Relaxed structures: KNbO3/SrZr0.75Ti0.25O3 on KTa0.5Nb0.5O3(001)

Each layer is strained to the substrate's lattice, and an alloy is one ordered cell. In a superlattice, the layers' middles were held while the interfaces relaxed.

Bulk SrZr0.75Ti0.25O3, strained in its (001) plane, started from a⁻a⁻c⁺ tilts (SrZr0.75Ti0.25O3), relaxed in r2SCAN:
{"group": "P-1", "cell": {"a": 5.647, "b": 5.647, "c": 8.236, "alpha": 90.03, "beta": 90.06, "gamma": 90.0}, "sites": [["O", "2i", 0.0556, 0.9884, 0.7487], ["O", "2i", 0.1927, 0.6922, 0.0289], ["O", "2i", 0.2353, 0.7194, 0.4725], ["O", "2i", 0.2808, 0.2347, 0.4735], ["O", "2i", 0.3078, 0.1927, 0.0275], ["O", "2i", 0.4484, 0.4912, 0.7414], ["Sr", "2i", 0.0016, 0.4811, 0.2583], ["Sr", "2i", 0.4979, 0.9783, 0.2583], ["Ti", "1h", 0.5, 0.5, 0.5], ["Zr", "1a", 0, 0, 0], ["Zr", "1b", 0, 0, 0.5], ["Zr", "1e", 0.5, 0.5, 0]]}

Bulk SrZr0.75Ti0.25O3, strained in its (001) plane, started from a⁻a⁻c⁻ tilts (SrZr0.75Ti0.25O3), relaxed in r2SCAN:
{"group": "P-1", "cell": {"a": 5.647, "b": 5.647, "c": 8.27, "alpha": 90.11, "beta": 90.2, "gamma": 90.0}, "sites": [["O", "2i", 0.0247, 0.9757, 0.2513], ["O", "2i", 0.1858, 0.3147, 0.0007], ["O", "2i", 0.2228, 0.707, 0.52], ["O", "2i", 0.294, 0.2218, 0.499], ["O", "2i", 0.3132, 0.8128, 0.9793], ["O", "2i", 0.479, 0.5225, 0.2583], ["Sr", "2i", 0.0034, 0.5026, 0.256], ["Sr", "2i", 0.4961, 0.996, 0.2591], ["Ti", "1h", 0.5, 0.5, 0.5], ["Zr", "1a", 0, 0, 0], ["Zr", "1b", 0, 0, 0.5], ["Zr", "1e", 0.5, 0.5, 0]]}

A superlattice of the two layers (11 K, 11 Nb, 72 O, 13 Sr, 3 Ti and 10 Zr atoms), relaxed in r2SCAN:
120
Lattice="5.647 0 0 0 5.647 0 0.0534 -0.0947 48.8645" pbc="T T T"
Nb 5.639 0.004 0.003
O 0.009 0.02 1.96
K 2.825 0.034 2
O 2.811 2.792 2.042
K 0.003 2.857 2.004
Nb 5.648 0.122 4.024
O 1.409 1.374 4.009
O 4.245 1.383 4.001
Nb 2.822 2.95 3.975
O 1.401 4.21 3.997
O 4.236 4.218 3.99
K 2.825 0.028 6.01
O 5.644 -0.01 5.994
O 2.825 2.813 6.01
K 5.646 2.854 6.009
Nb 5.647 0 7.995
O 1.412 1.412 7.995
O 4.235 1.412 7.995
Nb 2.824 2.824 7.995
O 1.412 4.235 7.995
O 4.235 4.235 7.995
K 2.824 0 9.994
O 5.647 0 9.994
O 2.823 2.824 9.994
K 5.647 2.824 9.994
Nb 5.647 0 11.992
O 1.412 1.412 11.992
O 4.235 1.412 11.992
Nb 2.824 2.824 11.992
O 1.412 4.235 11.992
O 4.235 4.235 11.992
K 2.823 0 13.991
O 5.647 0 13.991
O 2.824 2.823 13.991
K 5.647 2.823 13.991
Nb 5.534 0 15.977
O 1.445 1.409 15.983
O 4.272 1.412 15.988
Nb 2.709 2.824 15.99
O 1.447 4.238 15.983
O 4.274 4.232 15.989
K 2.82 0.002 17.958
O 5.658 0 17.979
O 2.818 2.82 17.975
K 5.644 2.823 17.977
Nb 0.096 0.001 19.971
O 1.428 1.373 20.024
O 4.212 1.409 19.971
Nb 2.925 2.83 19.995
O 1.385 4.228 20.003
O 4.164 4.284 19.979
O 5.57 -0.016 21.914
O 2.85 2.819 21.929
Sr 2.882 0.012 21.987
K 0.03 2.836 22.023
O 3.896 1.065 24.043
O 1.78 4.586 23.974
Zr 5.668 -0.001 24.07
Zr 2.828 2.818 24.136
O 1.102 1.729 24.15
O 4.535 3.945 24.3
O 0.13 0.035 26.148
Sr 2.827 0.005 26.164
O 2.744 2.746 26.227
Sr 5.673 2.805 26.23
O 3.988 4.388 28.08
Zr 5.662 -0.017 28.2
O 4.416 1.646 28.187
Ti 2.84 2.816 28.22
O 1.26 3.957 28.237
O 1.675 1.234 28.336
Sr 2.853 -0.04 30.208
Sr 5.637 2.819 30.194
O 2.97 2.894 30.2
O 5.535 5.49 30.255
O 1.077 1.733 32.153
Zr 5.668 -0.036 32.324
O 3.891 1.013 32.33
Zr 2.844 2.787 32.324
O 1.797 4.561 32.318
O 4.611 3.841 32.495
Sr 2.834 -0.025 34.442
O 0.162 0.096 34.402
O 2.721 2.661 34.461
Sr 0.047 2.757 34.467
O 4.021 4.338 36.294
Zr 5.676 -0.051 36.459
O 4.423 1.609 36.451
Ti 2.852 2.773 36.459
O 1.281 3.936 36.467
O 1.684 1.207 36.625
Sr 5.657 2.788 38.451
O 2.983 2.884 38.458
O 5.542 5.449 38.516
Sr 2.871 5.57 38.477
O 1.096 1.702 40.436
Zr 5.681 -0.069 40.594
O 3.904 0.981 40.595
Zr 2.864 2.759 40.583
O 1.814 4.532 40.591
O 4.634 3.804 40.743
Sr 2.853 -0.059 42.71
O 0.142 0.05 42.672
Sr 0.064 2.726 42.726
O 2.766 2.659 42.723
O 4.018 4.331 44.614
Zr 5.692 -0.08 44.735
O 4.457 1.601 44.726
Ti 2.863 2.738 44.704
O 1.275 3.889 44.718
O 1.727 1.153 44.828
Sr 5.688 2.745 46.728
O 2.925 2.823 46.694
Sr 2.881 5.54 46.732
O 5.634 5.494 46.795
O 1.252 1.457 48.63
O 4.15 1.112 48.68
O 4.512 4 48.75
O 1.608 4.372 48.699
Zr 2.874 2.739 48.793
